Relaxed surfaces of Rb3TaTe4 (Pnma)

Miller indices refer to the conventional cell with roughly a = 10.5 Å, b = 12.1 Å, c = 10.5 Å. A slab's termination, or an adsorbate's site, needn't be the most stable one. Unless it was free, the lattice is the bulk crystal's, which may come from another functional.

A (111) slab (24 Rb, 8 Ta and 32 Te atoms), relaxed in r2SCAN+rVV10 with the first 24 atoms held:
64
Lattice="14.8692 0 0 -7.4739 14.1615 0 0 0 28.3126" pbc="T T F"
Te 8.395 0.87 11.922
Te -2.966 12.334 12.192
Te 3.271 5.159 12.344
Te 6.631 7.702 12.325
Rb 4.96 1.946 12.832
Rb 9.231 4.892 12.778
Rb 13.129 0.652 12.893
Rb 10.066 8.999 12.878
Te -1.548 7.309 12.962
Te 7.766 11.823 13.02
Te 3.331 11.733 13.166
Rb 0.327 4.116 14.035
Rb -0.17 11.047 14.278
Te 11.695 3.43 15.147
Te 7.26 3.341 15.292
Rb 9.371 0.35 15.42
Rb 4.96 6.165 15.435
Te 1.705 7.855 15.351
Rb 5.796 10.272 15.535
Rb -4.803 13.218 15.48
Te 8.395 7.462 15.988
Te -3.114 10.005 15.968
Te 3.123 2.83 16.12
Te 14.105 0.133 16.391
Rb -0.264 0.814 8.512
Te -0.339 7.24 8.868
Te 4.212 7.351 8.881
Te -5.714 11.997 8.944
Rb 1.893 4.5 9.191
Rb 10.038 2.994 9.286
Rb -2.708 9.903 9.314
Rb 5.851 0.2 9.435
Te 4.059 13.718 9.412
Te 10.47 6.681 9.862
Te 0.557 11.381 9.909
Te 6.543 3.934 10.001
Rb 5.794 10.464 10.151
Ta -1.944 6.197 10.614
Te -1.529 3.598 10.693
Ta 5.235 6.045 10.865
Ta 2.236 12.936 11.109
Te 1.75 1.326 11.43
Ta -5.387 12.894 11.381
Rb 1.858 8.435 11.648
Rb -1.7 6.729 16.664
Ta 5.545 2.27 16.931
Te -1.593 13.838 16.882
Ta 12.79 2.228 17.203
Ta 9.791 9.119 17.448
Te 1.686 11.566 17.619
Ta 2.101 8.967 17.698
Rb 9.233 4.7 18.162
Te 8.483 11.23 18.312
Te -0.4 3.783 18.403
Te 4.556 8.483 18.451
Rb 1.78 0.802 18.877
Te 10.967 1.445 18.901
Rb 2.865 5.261 18.999
Rb 4.988 12.17 19.027
Rb -1.736 10.664 19.122
Te 5.871 3.167 19.368
Te -4.055 7.813 19.432
Te 0.496 7.924 19.445
Rb 7.895 0.189 19.801

A (011) slab (24 Rb, 8 Ta and 32 Te atoms), relaxed in r2SCAN+rVV10:
64
Lattice="10.5418 0 0 0 15.9762 0 0 0 31.3915" pbc="T T F"
Te 1.681 5.746 8.03
Te 3.59 13.734 8.03
Rb 9.252 7.59 9.217
Rb 6.56 15.578 9.217
Te 5.414 7.466 9.276
Te 10.398 15.454 9.276
Rb 5.606 3.756 9.834
Rb 10.207 11.744 9.834
Ta 2.978 6.815 9.992
Ta 2.293 14.803 9.992
Rb 0.68 2.965 10.301
Rb 4.591 10.953 10.301
Te 3.565 0.904 10.951
Te 1.706 8.892 10.951
Te 8.495 5.109 11.499
Te 7.318 13.097 11.499
Te 3.119 5.081 11.944
Te 2.152 13.069 11.944
Te 7.039 1.359 12.738
Te 8.773 9.347 12.738
Rb 5.789 7.266 13.021
Rb 10.024 15.254 13.021
Ta 8.329 3.47 13.519
Ta 7.484 11.458 13.519
Rb 0.448 6.631 13.79
Rb 4.823 14.619 13.79
Te 0.193 2.81 14.292
Te 5.078 10.798 14.292
Rb 3.895 2.709 14.482
Rb 1.376 10.697 14.482
Te 7.089 4.671 15.467
Te 8.724 12.659 15.467
Te 3.453 6.632 15.924
Te 1.818 14.621 15.924
Rb 9.166 0.607 16.909
Rb 6.647 8.595 16.909
Te 5.464 0.505 17.099
Te 10.349 8.493 17.099
Rb 10.094 4.673 17.601
Rb 5.719 12.661 17.601
Ta 2.213 7.834 17.873
Ta 3.058 15.822 17.873
Rb 4.753 4.038 18.371
Rb 0.518 12.026 18.371
Te 1.768 1.956 18.654
Te 3.503 9.944 18.654
Te 7.423 6.223 19.447
Te 8.39 14.211 19.447
Te 2.047 6.195 19.892
Te 3.224 14.183 19.892
Te 8.836 2.412 20.44
Te 6.977 10.4 20.44
Rb 5.95 0.35 21.09
Rb 9.862 8.338 21.09
Ta 7.564 4.488 21.399
Ta 8.249 12.476 21.399
Rb 4.936 7.548 21.558
Rb 0.335 15.536 21.558
Te 5.128 3.838 22.115
Te 0.143 11.826 22.115
Rb 1.289 3.714 22.174
Rb 3.981 11.702 22.174
Te 8.861 5.558 23.361
Te 6.952 13.546 23.361

A (110) slab (24 Rb, 8 Ta and 32 Te atoms), relaxed in r2SCAN+rVV10 with the first 28 atoms held:
64
Lattice="10.4863 0 0 0 16.0127 0 0 0 32.0322" pbc="T T F"
Rb 4.202 9.055 13.092
Rb 8.342 5.935 13.29
Te 0.528 12.069 13.266
Te 7.686 9.507 13.609
Ta 10.277 9.617 13.735
Rb 7.387 13.137 13.994
Rb 3.099 14.624 14.07
Ta 0.21 2.131 14.329
Te 2.8 2.241 14.456
Rb 2.144 5.813 14.775
Te 9.958 15.692 14.798
Rb 6.285 2.693 14.973
Te 5.771 6.392 15.93
Te 4.437 11.497 15.885
Te 9.68 3.72 16.147
Te 0.528 8.826 16.103
Rb 1.042 12.525 17.06
Te 4.715 15.539 17.234
Rb 7.387 9.405 17.258
Te 8.044 12.977 17.576
Ta 5.453 13.087 17.703
Rb 8.342 0.594 17.962
Rb 2.144 2.081 18.038
Ta 5.034 5.601 18.297
Te 2.443 5.711 18.424
Rb 3.099 9.283 18.742
Te 5.771 3.149 18.766
Rb 9.445 6.163 18.94
Te 4.34 4.258 8.116
Te 6.802 14.822 8.457
Rb 1.231 5.788 9.271
Te 4.267 8.318 9.336
Rb 7.167 2.391 9.499
Te 7.975 6.075 9.465
Ta 5.371 5.999 9.752
Rb 7.663 9.656 9.945
Te 2.671 14.905 9.92
Rb 2.178 11.243 10.056
Ta 5.206 14.519 10.464
Rb 3.13 2.28 10.93
Rb 9.589 15.188 11.133
Te 5.371 12.076 11.36
Te 10.007 2.889 11.908
Te 0.78 8.061 11.9
Te 4.833 5.241 12.204
Te 6.017 0.172 12.335
Te 0.774 15.046 19.697
Te 10.076 9.977 19.828
Te 6.023 7.157 20.132
Te 4.764 12.329 20.124
Te 0.128 3.142 20.672
Rb 4.345 0.03 20.899
Rb 8.374 12.938 21.102
Ta 10.449 0.699 21.569
Rb 7.421 3.975 21.976
Te 7.914 0.313 22.113
Rb 2.42 5.562 22.087
Ta 0.128 9.219 22.28
Rb 1.924 12.826 22.533
Te 2.732 9.142 22.567
Te 9.51 6.9 22.696
Rb 6.474 9.43 22.761
Te 1.559 0.396 23.575
Te 9.583 10.96 23.916

A (210) slab (36 Rb, 12 Ta and 48 Te atoms), relaxed in r2SCAN+rVV10 with the first 40 atoms held:
96
Lattice="10.4863 0 0 0 26.3104 0 0 0 31.2869" pbc="T T F"
Te 5.771 11.779 12.779
Te 9.958 24.934 12.779
Rb 8.342 5.638 12.968
Rb 7.387 18.793 12.968
Rb 2.144 7.033 13.489
Rb 3.099 20.189 13.489
Te 4.715 0.893 13.678
Te 0.528 14.048 13.678
Te 0.807 3.505 14.277
Te 4.437 16.66 14.277
Te 5.771 7.832 14.505
Te 9.958 20.987 14.505
Ta 5.034 10.311 14.798
Ta 0.21 23.466 14.798
Rb 8.342 1.096 14.954
Te 2.443 10.378 14.952
Rb 7.387 14.252 14.954
Te 2.8 23.533 14.952
Rb 9.445 10.653 15.581
Rb 6.285 23.808 15.581
Rb 4.202 4.13 15.706
Rb 1.042 17.286 15.706
Rb 2.144 0.532 16.333
Te 7.686 4.405 16.335
Rb 3.099 13.687 16.333
Te 8.044 17.561 16.335
Ta 10.277 4.473 16.489
Ta 5.453 17.628 16.489
Te 0.528 6.952 16.781
Te 4.715 20.107 16.781
Te 6.05 11.278 17.01
Te 9.68 24.433 17.01
Te 5.771 0.736 17.609
Te 9.958 13.891 17.609
Rb 7.387 7.75 17.798
Rb 8.342 20.905 17.798
Rb 3.099 9.145 18.319
Rb 2.144 22.3 18.319
Te 0.528 3.004 18.508
Te 4.715 16.16 18.508
Te 9.146 9.022 8.194
Te 6.583 22.177 8.194
Rb 3.287 5.097 8.685
Rb 1.957 18.252 8.685
Te 4.227 1.4 9.478
Te 1.016 14.555 9.478
Te 2.717 8.578 9.726
Te 2.526 21.733 9.726
Ta 0.167 8.031 10.039
Ta 5.077 21.186 10.039
Te 10.44 5.438 10.071
Te 5.29 18.593 10.071
Rb 8.736 12.03 10.276
Rb 6.993 25.185 10.276
Rb 6.281 8.448 10.838
Rb 9.448 21.603 10.838
Rb 1.045 2.077 11.142
Rb 4.198 15.232 11.142
Te 7.962 2.244 11.356
Te 7.767 15.399 11.356
Ta 5.392 2.364 11.622
Rb 2.165 11.556 11.583
Ta 10.337 15.519 11.622
Rb 3.078 24.711 11.583
Te 4.709 4.859 11.996
Te 0.534 18.014 11.996
Te 9.773 9.046 12.315
Te 5.956 22.201 12.315
Te 4.53 5.737 18.972
Te 0.713 18.892 18.972
Te 9.952 9.925 19.291
Te 5.778 23.08 19.291
Rb 7.408 3.227 19.704
Ta 0.149 12.419 19.665
Rb 8.321 16.383 19.704
Ta 5.094 25.575 19.665
Te 2.719 12.539 19.931
Te 2.524 25.694 19.931
Rb 6.288 12.707 20.145
Rb 9.441 25.862 20.145
Rb 1.038 6.335 20.449
Rb 4.205 19.491 20.449
Rb 3.493 2.753 21.011
Rb 1.75 15.908 21.011
Ta 5.41 6.752 21.248
Te 5.196 9.346 21.216
Ta 10.32 19.908 21.248
Te 0.047 22.501 21.216
Te 7.96 6.206 21.561
Te 7.769 19.361 21.561
Te 6.259 0.228 21.809
Te 9.47 13.383 21.809
Rb 8.53 9.687 22.601
Rb 7.2 22.842 22.601
Te 3.903 5.761 23.093
Te 1.34 18.917 23.093

A (010) slab (12 Rb, 4 Ta and 16 Te atoms), relaxed in r2SCAN+rVV10:
32
Lattice="10.5418 0 0 0 10.4863 0 0 0 26.8835" pbc="T T F"
Rb 4.695 2.155 8.073
Rb 9.966 3.088 8.073
Te 3.415 5.68 8.193
Te 8.686 10.049 8.193
Rb 6.579 6.496 10.233
Rb 1.308 9.233 10.233
Ta 7.485 0.305 10.371
Te 2.013 2.318 10.414
Te 7.284 2.925 10.414
Ta 2.214 4.938 10.371
Te 10.332 5.927 10.472
Te 5.062 9.803 10.472
Te 3.523 5.73 12.477
Te 8.793 9.999 12.477
Rb 4.72 2.158 12.945
Rb 9.991 3.085 12.945
Rb 0.551 7.401 13.939
Rb 5.822 8.328 13.939
Te 1.748 0.487 14.406
Te 7.019 4.756 14.406
Te 5.48 0.684 16.411
Te 0.209 4.56 16.411
Ta 8.328 5.548 16.513
Te 3.258 7.561 16.469
Te 8.529 8.168 16.469
Ta 3.057 10.181 16.513
Rb 9.234 1.253 16.65
Rb 3.963 3.99 16.65
Te 1.856 0.437 18.691
Te 7.127 4.806 18.691
Rb 0.576 7.398 18.81
Rb 5.847 8.332 18.81

A (001) slab (12 Rb, 4 Ta and 16 Te atoms), relaxed in r2SCAN+rVV10:
32
Lattice="10.5418 0 0 0 12.0531 0 0 0 26.744" pbc="T T F"
Te 7.197 3.013 7.858
Rb 4.993 0.329 8.804
Rb 4.993 5.698 8.804
Rb 9.375 9.04 9.821
Te 5.561 9.04 10.051
Te 1.846 6.867 10.193
Te 1.846 11.213 10.193
Ta 7.377 3.013 10.448
Ta 3.091 9.04 10.938
Te 8.624 0.849 11.189
Te 8.624 5.178 11.189
Te 4.96 3.013 11.537
Rb 1.173 3.013 11.573
Rb 5.748 6.513 13.01
Rb 5.748 11.566 13.01
Te 8.43 9.04 13.215
Te 3.159 9.04 13.529
Rb 0.477 6.513 13.734
Rb 0.477 11.566 13.734
Rb 6.443 3.013 15.171
Te 10.231 3.013 15.207
Te 3.353 0.849 15.555
Te 3.353 5.178 15.555
Ta 8.362 9.04 15.806
Ta 2.106 3.013 16.296
Te 7.117 6.867 16.551
Te 7.117 11.213 16.551
Te 0.29 9.04 16.693
Rb 4.105 9.04 16.923
Rb 10.264 0.329 17.94
Rb 10.264 5.698 17.94
Te 1.926 3.013 18.886

A (101) slab (24 Rb, 8 Ta and 32 Te atoms), relaxed in r2SCAN+rVV10 with the first 32 atoms held:
64
Lattice="12.0531 0 0 0 14.8692 0 0 0 31.2475" pbc="T T F"
Te 3.013 4.351 12.356
Te 9.04 7.103 12.43
Te 9.04 11.538 12.601
Rb 0.535 12.972 13.061
Rb 5.492 12.972 13.061
Ta 3.013 1.922 13.338
Ta 3.013 9.652 13.635
Rb 6.561 4.803 13.792
Rb 11.518 4.803 13.792
Rb 9.04 0.17 13.908
Te 0.859 8.238 14.002
Te 5.167 8.238 14.002
Te 0.859 1.548 14.751
Te 5.167 1.548 14.751
Rb 9.04 9.073 15.384
Te 3.013 11.599 15.354
Te 9.04 3.114 15.894
Rb 3.013 5.639 15.863
Te 6.886 13.164 16.497
Te 11.194 13.164 16.497
Te 6.886 6.474 17.246
Te 11.194 6.474 17.246
Rb 3.013 14.542 17.34
Rb 0.535 9.909 17.456
Rb 5.492 9.909 17.456
Ta 9.04 5.06 17.612
Ta 9.04 12.79 17.909
Rb 6.561 1.74 18.187
Rb 11.518 1.74 18.187
Te 3.013 3.174 18.646
Te 3.013 7.609 18.817
Te 9.04 10.361 18.892
Rb 9.04 1.569 8.143
Te 9.04 10.836 8.381
Te 6.821 5.732 9.122
Te 11.258 5.732 9.122
Te 6.901 14.123 9.914
Te 11.179 14.123 9.914
Ta 9.04 12.658 10.199
Rb 3.013 7.078 10.259
Rb 0.417 2.533 10.424
Rb 5.61 2.533 10.424
Ta 9.04 5.413 10.473
Rb 6.665 9.301 10.687
Rb 11.414 9.301 10.687
Te 3.013 10.623 11.198
Te 3.013 0.219 11.386
Te 9.04 3.011 11.535
Te 3.013 11.701 19.713
Te 9.04 14.493 19.862
Te 9.04 4.089 20.05
Rb 0.639 5.411 20.561
Rb 5.388 5.411 20.561
Ta 3.013 9.299 20.775
Rb 6.443 12.179 20.824
Rb 11.637 12.179 20.824
Ta 3.013 2.055 21.048
Rb 9.04 7.634 20.988
Te 0.874 0.589 21.333
Te 5.152 0.589 21.333
Te 0.795 8.98 22.125
Te 5.232 8.98 22.125
Te 3.013 3.876 22.867
Rb 3.013 13.143 23.105

A (122) slab (36 Rb, 12 Ta and 48 Te atoms), relaxed in r2SCAN+rVV10 with the first 40 atoms held:
96
Lattice="15.9762 0 0 -6.8829 22.5191 0 0 0 29.4559" pbc="T T F"
Te 1.572 7.592 12.245
Te 7.192 15.261 12.274
Te -0.236 3.728 12.41
Rb -2.235 8.125 12.685
Rb 8.866 18.421 13.067
Te 13.75 0.299 13.343
Te -0.561 11.285 13.478
Te 5.06 18.953 13.507
Rb 5.126 7.408 13.724
Ta 0.905 5.601 13.812
Te 7.427 10.231 13.874
Te -1.121 21.196 13.951
Ta 8.893 4.862 14.089
Rb -3.083 17.881 14.099
Te 9.56 2.331 14.219
Rb 9.493 13.233 14.244
Te 11.002 6.343 14.448
Te 3.617 11.955 14.399
Rb 1.726 1.134 14.479
Rb 0.878 14.456 14.555
Rb 5.753 2.22 14.901
Te 11.605 10.333 15.008
Rb 4.905 15.542 14.977
Te 3.014 4.721 15.057
Rb 13.114 3.443 15.212
Te -2.929 14.345 15.237
Ta -2.262 11.814 15.367
Rb 2.831 21.314 15.357
Te 0.869 17.999 15.504
Te -0.796 6.445 15.582
Ta 5.727 11.075 15.644
Rb 1.505 9.268 15.732
Te -5.311 20.242 15.949
Te 7.192 5.391 15.978
Te 8.857 16.377 16.113
Rb 6.859 20.774 16.389
Rb 8.866 8.551 16.771
Te 6.867 12.948 17.046
Te 15.415 1.415 17.182
Te 5.06 9.084 17.211
Te 7.933 15.191 8.154
Rb 9.665 18.331 8.483
Te 1.595 17.29 8.636
Te -0.079 13.361 8.839
Rb -2.007 17.961 9.151
Te -0.635 21.225 9.709
Rb 5.104 17.1 9.861
Te 7.174 20.246 9.993
Ta 0.966 15.318 10.192
Ta 8.975 14.674 10.46
Te 9.633 12.136 10.641
Rb 0.438 0.515 10.663
Rb 1.829 11.162 10.955
Te -4.914 16.173 10.964
Te 3.46 22.033 11.008
Rb 7.511 1.781 11.065
Rb 5.896 12.201 11.232
Rb -2.817 13.297 11.285
Te -4.397 20.139 11.299
Rb 11.969 2.771 11.474
Te 3.095 14.554 11.53
Te 3.882 1.675 11.588
Ta -2.294 21.674 11.649
Te 7.838 5.401 11.763
Rb 9.642 8.638 11.832
Te -0.783 16.191 11.943
Rb 1.443 19.108 11.974
Ta 5.626 20.986 11.958
Te 7.414 0.485 17.513
Ta 10.098 18.209 17.498
Rb -1.694 20.087 17.482
Rb 12.965 8.038 17.624
Te -1.207 11.275 17.693
Ta 2.043 17.521 17.806
Te 3.536 2.122 17.926
Te 2.75 15.001 17.868
Rb 10.639 13.905 17.982
Rb 9.448 3.379 18.171
Rb 0.735 4.475 18.224
Te 4.146 19.056 18.157
Rb -0.88 14.895 18.391
Te -3.712 17.162 18.448
Te 11.546 0.503 18.492
Rb 4.802 5.514 18.501
Te 12.974 4.54 18.814
Rb 6.193 16.161 18.793
Ta 13.632 2.002 18.996
Ta 5.665 1.358 19.264
Te 8.55 18.949 19.463
Rb -5.355 22.096 19.595
Te 0.384 17.971 19.747
Rb 1.755 21.234 20.305
Te 6.71 3.315 20.617
Te -1.847 21.905 20.82
Rb 6.059 20.864 20.973
Te 14.675 1.485 21.301

A (101) slab (24 Rb, 8 Ta and 32 Te atoms), relaxed in r2SCAN+rVV10 with the first 38 atoms held:
64
Lattice="12.0531 0 0 0 14.8692 0 0 0 34.2012" pbc="T T F"
Te 3.013 3.174 12.689
Te 3.013 7.609 12.86
Te 9.04 10.361 12.934
Te 3.013 11.746 13.832
Te 9.04 14.498 13.907
Te 9.04 4.064 14.078
Rb 0.535 5.498 14.538
Rb 5.492 5.498 14.538
Ta 3.013 9.317 14.815
Ta 3.013 2.178 15.112
Rb 6.561 12.198 15.269
Rb 11.518 12.198 15.269
Rb 9.04 7.565 15.384
Te 0.859 0.764 15.478
Te 5.167 0.764 15.478
Te 0.859 8.944 16.227
Te 5.167 8.944 16.227
Te 3.013 4.125 16.83
Rb 9.04 1.6 16.861
Rb 3.013 13.034 17.34
Te 9.04 10.509 17.371
Te 6.886 5.69 17.974
Te 11.194 5.69 17.974
Te 6.886 13.87 18.723
Te 11.194 13.87 18.723
Rb 3.013 7.068 18.817
Rb 0.535 2.435 18.932
Rb 5.492 2.435 18.932
Ta 9.04 12.455 19.089
Ta 9.04 5.316 19.386
Rb 6.561 9.135 19.663
Rb 11.518 9.135 19.663
Te 3.013 10.569 20.123
Te 3.013 0.135 20.294
Te 9.04 2.887 20.369
Te 3.013 4.272 21.267
Te 9.04 7.024 21.342
Te 9.04 11.46 21.513
Rb 9.04 0.095 8.375
Rb 9.04 8.916 9.649
Te 9.04 3.189 9.897
Te 6.881 13.051 10.483
Te 11.198 13.051 10.483
Te 6.917 6.575 11.345
Te 11.163 6.575 11.345
Ta 9.04 5.104 11.668
Rb 0.465 9.924 11.919
Rb 5.562 9.924 11.919
Ta 9.04 12.784 11.945
Rb 6.421 1.693 12.203
Rb 11.658 1.693 12.203
Rb 0.395 12.941 21.998
Rb 5.632 12.941 21.998
Ta 3.013 1.849 22.256
Rb 6.491 4.709 22.282
Rb 11.588 4.709 22.282
Ta 3.013 9.529 22.533
Te 0.89 8.059 22.856
Te 5.136 8.059 22.856
Te 0.855 1.582 23.718
Te 5.172 1.582 23.718
Te 3.013 11.444 24.305
Rb 3.013 5.717 24.552
Rb 3.013 14.538 25.827

A (012) slab (36 Rb, 12 Ta and 48 Te atoms), relaxed in r2SCAN+rVV10 with the first 58 atoms held:
96
Lattice="10.5418 0 0 0 26.2882 0 0 0 33.011" pbc="T T F"
Rb 5.789 5.524 12.248
Te 5.097 9.311 12.437
Rb 1.386 9.217 12.653
Rb 10.024 19.649 12.675
Te 1.769 13.395 12.758
Te 8.773 11.397 13.041
Rb 0.518 5.143 13.124
Rb 9.156 15.575 13.146
Te 5.445 15.481 13.362
Rb 4.753 19.268 13.551
Te 7.04 26.117 13.727
Ta 8.301 2.099 13.909
Te 7.343 21.802 13.938
Ta 3.03 15.075 14.294
Te 2.073 21.66 14.266
Te 1.769 17.345 14.476
Rb 10.024 24.194 14.652
Te 0.174 1.693 14.841
Rb 3.885 1.6 15.057
Rb 5.789 12.031 15.079
Te 3.502 5.777 15.162
Te 7.04 3.78 15.445
Rb 4.753 23.813 15.528
Rb 6.657 7.957 15.55
Te 10.368 7.863 15.766
Rb 0.518 11.65 15.955
Te 8.773 18.499 16.131
Te 8.469 14.185 16.341
Ta 7.512 20.769 16.313
Ta 2.241 7.458 16.698
Te 3.198 14.042 16.669
Te 3.502 9.727 16.88
Rb 5.789 16.577 17.056
Te 5.097 20.364 17.245
Rb 10.024 4.413 17.483
Rb 1.386 20.27 17.461
Te 1.769 24.447 17.566
Te 8.773 22.45 17.849
Rb 0.518 16.196 17.932
Rb 9.156 0.339 17.954
Te 5.445 0.245 18.17
Rb 4.753 4.032 18.359
Te 7.04 10.882 18.535
Te 7.343 6.567 18.745
Ta 8.301 13.151 18.717
Te 2.073 6.424 19.073
Ta 3.03 26.128 19.102
Te 1.769 2.109 19.284
Rb 10.024 8.959 19.46
Te 0.174 12.746 19.649
Rb 3.885 12.652 19.865
Rb 5.789 23.084 19.887
Te 3.502 16.829 19.97
Rb 4.753 8.578 20.336
Te 7.04 14.832 20.253
Rb 6.657 19.009 20.358
Te 10.368 18.916 20.574
Rb 0.518 22.703 20.763
Te 1.557 2.798 8.018
Te 5.472 4.452 8.623
Rb 9.375 5.164 8.658
Rb 5.045 8.037 8.777
Te 7.363 10.79 9.098
Ta 3.034 4.236 9.573
Te 1.997 6.606 9.983
Rb 5.681 1.173 10.348
Te 3.625 21.084 10.415
Rb 0.649 0.59 10.931
Rb 4.917 12.798 10.938
Rb 6.529 23.3 10.928
Te 10.373 23.103 10.981
Te 8.751 7.473 11.435
Te 8.507 3.079 11.499
Ta 7.513 9.756 11.475
Te 3.152 3.039 11.896
Ta 2.26 22.717 11.887
Te 3.505 25.01 12.168
Te 8.776 3.217 20.843
Ta 7.531 5.51 21.124
Te 8.423 25.188 21.115
Ta 2.242 18.47 21.536
Te 3.236 25.147 21.512
Te 3.48 20.753 21.576
Te 5.102 5.124 22.03
Rb 5.92 1.349 22.08
Rb 1.258 4.927 22.083
Rb 10.188 15.429 22.073
Te 8.896 7.143 22.596
Rb 0.41 0.766 22.663
Te 7.268 21.621 23.028
Ta 8.305 23.991 23.438
Te 2.092 17.437 23.913
Rb 10.316 20.19 24.234
Rb 4.104 23.063 24.353
Te 0.201 23.774 24.388
Te 6.828 25.429 24.993

A (212) slab (36 Rb, 12 Ta and 48 Te atoms), relaxed in r2SCAN+rVV10 with the first 62 atoms held:
96
Lattice="14.8692 0 0 -7.4739 25.2265 0 0 0 31.6123" pbc="T T F"
Rb 2.435 18.12 12.386
Ta 9.317 3.02 12.734
Te 0.764 5.274 12.733
Te 2.887 21.933 12.713
Rb -5.734 19.357 12.769
Rb 1.6 9.382 12.913
Ta 2.178 3.108 13.018
Rb 5.498 0.57 13.2
Te 5.69 11.768 13.342
Te 8.944 5.495 13.449
Te 10.509 9.532 13.4
Te 7.024 22.22 13.643
Rb 2.435 13.383 13.847
Te -3.409 22.27 13.806
Te 0.764 1.157 14.003
Te -1 11.989 14.057
Rb 4.724 24.99 14.213
Te -4.3 16.102 14.254
Te 0.135 16.152 14.418
Te 5.69 7.651 14.611
Te 8.944 1.378 14.719
Te 4.125 3.614 14.66
Rb 9.135 12.576 14.861
Ta -2.414 10.038 15.042
Rb 13.034 3.764 15.147
Rb 0.091 22.655 15.054
Te -1 7.872 15.327
Ta 5.316 10.126 15.326
Te 4.272 16.439 15.347
Rb -1.975 19.015 15.291
Rb 4.724 20.253 15.674
Rb 2.435 6.602 15.938
Rb 9.135 7.839 16.321
Te 2.887 10.416 16.265
Ta 1.843 16.729 16.286
Te 8.159 18.983 16.285
Rb -5.874 23.091 16.466
Rb 7.068 4.199 16.558
Ta 9.574 16.816 16.57
Rb -1.975 14.279 16.752
Te 5.69 0.25 16.894
Te 1.47 19.203 17.001
Te 3.035 23.241 16.952
Te 7.024 10.702 17.195
Rb 2.435 1.865 17.399
Te 11.46 10.753 17.358
Te 13.87 0.471 17.609
Te 8.159 14.866 17.555
Te 10.569 4.584 17.806
Rb 4.724 13.472 17.765
Te 0.135 4.635 17.97
Te -3.349 17.323 18.212
Te -1.784 21.36 18.163
Te 1.47 15.087 18.271
Rb 9.135 1.058 18.413
Ta 4.981 23.747 18.594
Rb 5.56 17.473 18.699
Rb -1.975 7.498 18.843
Te 4.272 4.921 18.899
Te 6.396 21.581 18.879
Ta -2.158 23.835 18.878
Rb 4.724 8.735 19.226
Rb 7.526 20.587 8.342
Rb 1.438 21.076 9.532
Te 5.593 23.242 9.73
Te -4.242 21.085 9.782
Te -0.88 23.533 10.6
Rb 2.521 25.023 10.636
Te 3.204 2.363 10.758
Te 7.683 2.463 10.792
Te 5.631 19.135 11.012
Rb -5.794 24.235 11.235
Ta -2.348 21.588 11.501
Rb 5.522 5.041 11.801
Te -0.87 19.463 11.805
Ta 5.31 21.627 11.771
Te 11.772 2.738 11.871
Rb 7.546 8.916 11.908
Rb 12.212 6.444 12.272
Rb -5.052 20.411 19.341
Rb -0.386 17.939 19.704
Te -4.612 24.117 19.741
Ta 1.85 5.228 19.841
Te 8.03 7.392 19.807
Rb 1.638 21.814 19.811
Ta 9.507 5.267 20.111
Rb 12.953 2.62 20.377
Te 1.529 7.72 20.6
Te -0.523 24.392 20.82
Te 3.956 24.492 20.854
Rb 4.639 1.832 20.976
Te 8.039 3.322 21.012
Te 11.401 5.77 21.83
Te 1.566 3.612 21.882
Rb 5.722 5.779 22.08
Rb -0.366 6.268 23.27

A (212) slab (36 Rb, 12 Ta and 48 Te atoms), relaxed in r2SCAN+rVV10 with the first 44 atoms held:
96
Lattice="14.8692 0 0 -7.4739 25.2265 0 0 0 28.7898" pbc="T T F"
Te 1.548 3.304 12.038
Te 3.114 7.341 11.989
Te -0.371 20.029 12.231
Rb 9.909 11.192 12.436
Te 4.064 20.079 12.395
Te 6.474 9.798 12.646
Te 0.764 24.193 12.592
Te 3.174 13.911 12.843
Rb -2.671 22.799 12.802
Te 7.609 13.961 13.006
Te 11.599 1.423 13.249
Te 13.164 5.46 13.2
Te -5.926 24.413 13.307
Rb 1.74 10.385 13.449
Ta 5.06 7.847 13.631
Rb 7.565 20.464 13.643
Rb 5.639 1.573 13.735
Te 6.474 5.681 13.916
Ta -2.079 7.935 13.915
Te -3.123 14.248 13.936
Rb 5.498 16.824 13.88
Rb -2.671 18.062 14.263
Rb 9.909 4.411 14.527
Rb 1.74 5.648 14.91
Te 10.361 8.225 14.854
Ta 9.317 14.538 14.875
Te 0.764 16.792 14.874
Rb -0.327 2.008 15.147
Rb 1.6 20.9 15.054
Ta 2.178 14.625 15.159
Rb 5.498 12.088 15.34
Te -4.36 21.05 15.541
Te 5.69 23.286 15.483
Te 8.944 17.012 15.59
Te -0.371 8.511 15.783
Te 4.064 8.562 15.947
Rb 2.435 24.901 15.988
Te 0.764 12.675 16.144
Te -1 23.507 16.198
Te 3.174 2.393 16.395
Rb -2.671 11.281 16.354
Te 7.609 2.444 16.558
Te 4.125 15.132 16.801
Te 5.69 19.169 16.752
Rb 9.044 18.795 8.154
Te -1.882 20.525 8.238
Te 3.395 19.094 8.304
Rb -4.692 22.744 9.175
Te 0.376 0.22 9.339
Te 10.624 0.168 9.347
Te 6.841 21.312 9.353
Rb 1.527 21.982 9.693
Te -1.74 16.63 10.09
Ta 5.208 19.428 10.102
Rb 13.015 2.751 10.336
Te 6.535 17.182 10.385
Te 4.429 0.534 10.462
Rb 0.17 6.599 10.451
Ta -2.086 19.213 10.455
Rb 4.821 4.185 10.792
Rb 1.899 17.352 11.147
Ta 1.964 0.811 11.295
Te 8.319 3.219 11.297
Rb 9.801 16.18 11.303
Te -4.471 19.694 11.432
Ta 9.624 0.94 11.599
Rb 8.914 6.899 11.65
Rb 5.503 23.623 11.757
Te -1.689 9.565 11.874
Rb -0.325 13.884 11.993
Rb 7.563 8.589 16.797
Te 8.927 12.908 16.916
Rb -5.739 24.076 17.033
Rb -1.676 15.574 17.14
Ta -2.386 21.532 17.191
Te 11.709 2.778 17.358
Rb 12.306 6.292 17.486
Te -1.081 19.254 17.493
Ta 5.274 21.662 17.495
Rb 5.339 5.121 17.643
Rb 2.417 18.288 17.998
Ta 9.324 3.26 18.334
Rb 7.068 15.874 18.338
Te 2.81 21.938 18.328
Te 0.703 5.291 18.405
Rb -5.777 19.722 18.454
Ta 2.03 3.045 18.687
Te 8.978 5.843 18.699
Rb 5.711 0.491 19.097
Te 0.397 1.161 19.437
Te -3.386 22.305 19.442
Te 6.862 22.253 19.451
Rb 4.456 24.955 19.614
Te 3.843 3.379 20.486
Te 9.12 1.948 20.552
Rb 13.063 3.678 20.636
